Relaxed structures: Cmcm CaPtO3(011) on I-42d CuAlTe2(001)

2 cells of CaPtO3(011) on 2 of CuAlTe2(001), with [100] along [100]; the film is strained by −2.1% and −4.2% in the plane and +2.3% along its normal. The learned potential PET-MAD placed the film on the substrate, for up to three pairs of terminations. DFT then relaxed up to 6 Å on each side of the interface, with the rest of the substrate held and the rest of the film rigid, and the same atoms of each slab alone.

The interface (14 Al, 32 Ca, 14 Cu, 96 O, 32 Pt and 28 Te atoms), relaxed in r2SCAN+rVV10:
216
Lattice="6.0173 0 0 0 12.0345 0 0 0 60.48" pbc="T T F"
Te 4.414 4.869 7.754
Te 4.414 10.886 7.754
Cu 3.63 3.642 9.752
Al 5.474 5.573 9.846
Cu 3.63 9.66 9.752
Al 5.474 11.591 9.846
Te 4.419 1.603 11.115
Te 1.518 4.511 11.073
Te 4.419 7.62 11.115
Te 1.518 10.528 11.073
Al 0.026 3.001 12.62
Cu 2.993 6.016 12.572
Al 0.026 9.018 12.62
Cu 2.993 12.033 12.572
Te 1.504 1.451 14.102
Te 4.513 4.566 14.102
Te 1.504 7.468 14.102
Te 4.513 10.584 14.102
Cu 0 0 15.597
Al 3.009 3.009 15.597
Cu 0 6.017 15.597
Al 3.009 9.026 15.597
Te 4.566 1.504 17.092
Te 1.451 4.513 17.092
Te 4.566 7.522 17.092
Te 1.451 10.53 17.092
Al 3.009 0 18.587
Cu 0 3.009 18.587
Al 3.009 6.017 18.587
Cu 0 9.026 18.587
Te 1.504 1.558 20.082
Te 4.513 4.459 20.082
Te 1.504 7.575 20.082
Te 4.513 10.477 20.082
Al 0 0 21.577
Cu 3.009 3.009 21.577
Al 0 6.017 21.577
Cu 3.009 9.026 21.577
Te 4.459 1.504 23.072
Te 1.558 4.513 23.072
Te 4.459 7.522 23.072
Te 1.558 10.53 23.072
Cu 2.829 6.206 24.473
Cu 3.44 11.708 24.491
Al 5.86 9.201 24.606
Al 0.048 3.002 24.758
Te 1.575 0.974 25.668
Te 4.205 4.802 26.037
Te 1.289 7.532 26.067
Te 4.197 10.13 26.324
Cu 5.285 0.298 26.358
Te 1.559 4.247 27.374
Cu 5.609 6.202 27.569
Al 2.266 1.821 28.039
Te 4.881 2.101 28.072
Al 2.097 8.198 28.459
O 3.501 8.848 29.337
O 2.157 6.571 29.402
O 0.753 8.879 29.4
O 5.172 6.373 29.492
O 0.573 11.899 29.98
O 3.589 11.89 30.012
Pt 2.076 1.17 30.338
Ca 5.113 10.14 30.379
Pt 5.087 1.13 30.457
Ca 5.122 4.184 30.621
Pt 0.631 7.221 30.598
Pt 3.657 7.23 30.578
Ca 2.112 4.164 30.677
Ca 2.106 10.304 30.78
O 0.587 2.446 30.864
O 3.583 2.434 30.915
O 0.612 5.503 31.619
O 3.63 5.511 31.614
O 2.148 8.04 31.658
O 5.153 8.028 31.653
O 2.11 0.68 32.536
O 5.134 0.706 32.522
O 0.601 10.237 32.523
O 3.64 10.237 32.519
O 2.117 3.787 33.066
O 5.128 3.786 33.059
Ca 0.62 1.978 33.577
Ca 3.612 1.975 33.562
Pt 0.614 5.032 33.591
Pt 3.626 5.032 33.588
Ca 0.62 8.056 33.6
Ca 3.63 8.055 33.595
Pt 2.119 11.057 33.617
Pt 5.128 11.064 33.592
O 2.12 6.273 34.087
O 5.128 6.273 34.086
O 2.125 9.331 34.646
O 5.131 9.351 34.641
O 0.614 11.871 34.679
O 3.626 11.874 34.676
O 2.12 2.083 35.513
O 5.129 2.083 35.513
O 0.616 4.601 35.544
O 3.625 4.601 35.544
O 0.616 7.679 36.076
O 3.624 7.679 36.076
Pt 0.616 2.892 36.595
Pt 3.625 2.892 36.595
Ca 2.12 5.909 36.618
Ca 5.129 5.909 36.618
Pt 2.119 8.909 36.594
Pt 5.128 8.909 36.594
Ca 2.12 11.907 36.575
Ca 5.129 11.907 36.575
O 0.614 10.138 37.111
O 3.623 10.138 37.111
O 0.616 1.185 37.646
O 3.625 1.185 37.646
O 2.121 3.701 37.68
O 5.13 3.701 37.68
O 0.616 5.945 38.529
O 3.624 5.945 38.529
O 2.12 8.463 38.559
O 5.129 8.463 38.559
O 2.12 11.541 39.092
O 5.128 11.541 39.092
Pt 0.615 0.737 39.61
Pt 3.624 0.737 39.61
Ca 0.616 3.734 39.591
Ca 3.625 3.734 39.591
Pt 2.12 6.754 39.611
Pt 5.129 6.754 39.611
Ca 0.616 9.771 39.633
Ca 3.625 9.771 39.633
O 2.119 1.966 40.127
O 5.127 1.966 40.127
O 2.12 5.047 40.661
O 5.129 5.047 40.661
O 0.617 7.564 40.696
O 3.625 7.564 40.696
O 2.12 9.807 41.544
O 5.129 9.807 41.544
O 0.616 0.291 41.575
O 3.625 0.291 41.575
O 0.616 3.369 42.108
O 3.624 3.369 42.108
Ca 2.12 1.599 42.649
Ca 5.129 1.599 42.649
Pt 2.119 4.599 42.625
Pt 5.128 4.599 42.625
Ca 2.12 7.597 42.607
Ca 5.129 7.597 42.607
Pt 0.616 10.617 42.627
Pt 3.625 10.617 42.627
O 0.614 5.828 43.143
O 3.623 5.828 43.143
O 0.616 8.909 43.677
O 3.625 8.909 43.677
O 2.121 11.426 43.711
O 5.13 11.426 43.711
O 0.616 1.635 44.56
O 3.624 1.635 44.56
O 2.12 4.153 44.591
O 5.129 4.153 44.591
O 2.12 7.231 45.124
O 5.128 7.231 45.124
Pt 2.12 2.444 45.642
Pt 5.129 2.444 45.642
Pt 0.615 8.461 45.641
Pt 3.624 8.461 45.641
Ca 0.616 11.459 45.623
Ca 3.625 11.459 45.623
Ca 0.616 5.461 45.665
Ca 3.625 5.461 45.665
O 2.119 9.691 46.159
O 5.127 9.691 46.159
O 2.12 0.737 46.693
O 5.129 0.737 46.693
O 0.617 3.254 46.727
O 3.625 3.254 46.727
O 2.12 5.509 47.597
O 5.129 5.509 47.597
O 0.613 8.02 47.611
O 3.621 8.02 47.611
O 0.615 11.154 48.148
O 3.623 11.154 48.148
Pt 2.119 0.358 48.64
Pt 5.128 0.358 48.64
Ca 2.121 3.346 48.597
Ca 5.129 3.346 48.597
Pt 0.616 6.327 48.69
Pt 3.625 6.327 48.69
Ca 2.119 9.352 48.715
Ca 5.127 9.352 48.715
O 0.615 1.619 49.14
O 3.624 1.619 49.14
O 0.616 4.615 49.749
O 3.625 4.615 49.749
O 2.121 7.153 49.748
O 5.13 7.153 49.748
O 0.615 9.475 50.577
O 3.624 9.475 50.577
O 2.115 12.005 50.579
O 5.123 12.005 50.579
O 2.113 3.003 51.497
O 5.122 3.003 51.497
Ca 0.61 1.238 51.567
Ca 3.619 1.238 51.567
Pt 2.12 10.308 51.681
Pt 5.129 10.308 51.681
Pt 0.607 4.364 51.781
Pt 3.616 4.364 51.781
Ca 0.613 7.421 51.775
Ca 3.621 7.421 51.775
O 2.113 5.57 52.28
O 5.122 5.57 52.28
O 2.117 8.701 52.74
O 5.125 8.701 52.74
O 0.616 11.184 52.657
O 3.625 11.184 52.657

The strained slab of Cmcm CaPtO3(011) alone (32 Ca, 96 O and 32 Pt atoms), relaxed in r2SCAN+rVV10:
160
Lattice="6.0173 0 0 0 12.0345 0 0 0 38.4" pbc="T T F"
O 0.609 8.728 7.574
O 3.617 8.728 7.574
O 2.113 6.252 7.668
O 5.122 6.252 7.668
O 0.608 11.884 8.001
O 3.617 11.885 8
Ca 2.113 10.014 8.508
Ca 5.122 10.014 8.508
Pt 2.112 1.02 8.552
Pt 5.121 1.02 8.552
Pt 0.609 7.123 8.642
Pt 3.618 7.123 8.642
Ca 2.113 4.142 8.737
Ca 5.122 4.142 8.737
O 0.608 2.369 8.864
O 3.617 2.369 8.862
O 0.609 5.407 9.728
O 3.617 5.407 9.728
O 2.114 7.972 9.734
O 5.122 7.972 9.733
O 0.61 10.294 10.545
O 3.618 10.294 10.545
O 2.115 0.766 10.612
O 5.123 0.766 10.612
O 2.114 3.76 11.17
O 5.122 3.76 11.17
Ca 0.609 8.062 11.595
Ca 3.618 8.062 11.594
Pt 2.114 11.084 11.629
Pt 5.122 11.084 11.629
Ca 0.61 2.036 11.71
Ca 3.619 2.036 11.71
Pt 0.61 5.022 11.671
Pt 3.618 5.022 11.671
O 2.114 6.273 12.154
O 5.123 6.273 12.154
O 2.114 9.385 12.7
O 5.122 9.385 12.7
O 0.61 11.888 12.73
O 3.618 11.889 12.73
O 2.115 2.117 13.593
O 5.123 2.117 13.593
O 0.611 4.635 13.624
O 3.619 4.635 13.624
O 0.61 7.713 14.156
O 3.619 7.713 14.156
Pt 0.611 2.926 14.675
Pt 3.619 2.926 14.675
Ca 2.115 5.943 14.698
Ca 5.124 5.943 14.698
Pt 2.114 8.943 14.674
Pt 5.122 8.943 14.674
Ca 2.115 11.94 14.655
Ca 5.123 11.94 14.655
O 0.609 10.172 15.191
O 3.618 10.172 15.191
O 0.611 1.219 15.726
O 3.619 1.219 15.726
O 2.115 3.735 15.76
O 5.124 3.735 15.76
O 0.61 5.979 16.609
O 3.619 5.979 16.609
O 2.115 8.497 16.64
O 5.124 8.497 16.64
O 2.114 11.575 17.172
O 5.123 11.575 17.172
Pt 0.609 0.771 17.69
Pt 3.618 0.771 17.69
Ca 0.61 3.768 17.671
Ca 3.619 3.768 17.671
Pt 2.115 6.788 17.691
Pt 5.124 6.788 17.691
Ca 0.611 9.805 17.713
Ca 3.619 9.805 17.713
O 2.113 2 18.207
O 5.122 2 18.207
O 2.115 5.081 18.741
O 5.124 5.081 18.741
O 0.611 7.597 18.776
O 3.62 7.597 18.776
O 2.115 9.841 19.625
O 5.123 9.841 19.625
O 0.611 0.325 19.655
O 3.619 0.325 19.655
O 0.61 3.403 20.188
O 3.619 3.403 20.188
Ca 2.115 1.633 20.729
Ca 5.124 1.633 20.729
Pt 2.114 4.633 20.705
Pt 5.122 4.633 20.705
Ca 2.115 7.63 20.687
Ca 5.123 7.63 20.687
Pt 0.611 10.65 20.706
Pt 3.619 10.65 20.706
O 0.609 5.862 21.223
O 3.618 5.862 21.223
O 0.611 8.943 21.757
O 3.619 8.943 21.757
O 2.115 11.46 21.791
O 5.124 11.46 21.791
O 0.61 1.669 22.64
O 3.619 1.669 22.64
O 2.115 4.187 22.671
O 5.124 4.187 22.671
O 2.114 7.265 23.204
O 5.123 7.265 23.204
Pt 2.115 2.478 23.722
Pt 5.124 2.478 23.722
Ca 0.611 5.495 23.745
Ca 3.619 5.495 23.745
Pt 0.609 8.495 23.721
Pt 3.618 8.495 23.721
Ca 0.61 11.493 23.703
Ca 3.619 11.493 23.703
O 2.113 9.724 24.238
O 5.122 9.724 24.238
O 2.115 0.771 24.773
O 5.124 0.771 24.773
O 0.611 3.287 24.807
O 3.62 3.287 24.807
O 2.115 5.543 25.677
O 5.124 5.543 25.677
O 0.607 8.054 25.691
O 3.616 8.054 25.691
O 0.609 11.188 26.228
O 3.618 11.188 26.228
Pt 2.113 0.392 26.72
Pt 5.122 0.392 26.72
Ca 2.115 3.38 26.677
Ca 5.124 3.38 26.677
Pt 0.611 6.361 26.77
Pt 3.62 6.361 26.77
Ca 2.113 9.386 26.795
Ca 5.122 9.386 26.795
O 0.609 1.653 27.22
O 3.618 1.653 27.22
O 0.61 4.649 27.829
O 3.619 4.649 27.829
O 2.116 7.187 27.828
O 5.124 7.187 27.828
O 2.109 0.005 28.659
O 5.118 0.005 28.659
O 0.61 9.508 28.657
O 3.619 9.508 28.657
Ca 0.605 1.272 29.647
Ca 3.613 1.272 29.647
O 2.108 3.037 29.577
O 5.116 3.037 29.577
Pt 2.115 10.342 29.761
Pt 5.123 10.342 29.761
Pt 0.602 4.398 29.861
Pt 3.611 4.398 29.861
Ca 0.607 7.455 29.855
Ca 3.616 7.455 29.855
O 2.108 5.604 30.36
O 5.116 5.604 30.36
O 0.61 11.218 30.737
O 3.619 11.218 30.737
O 2.111 8.735 30.82
O 5.12 8.735 30.82
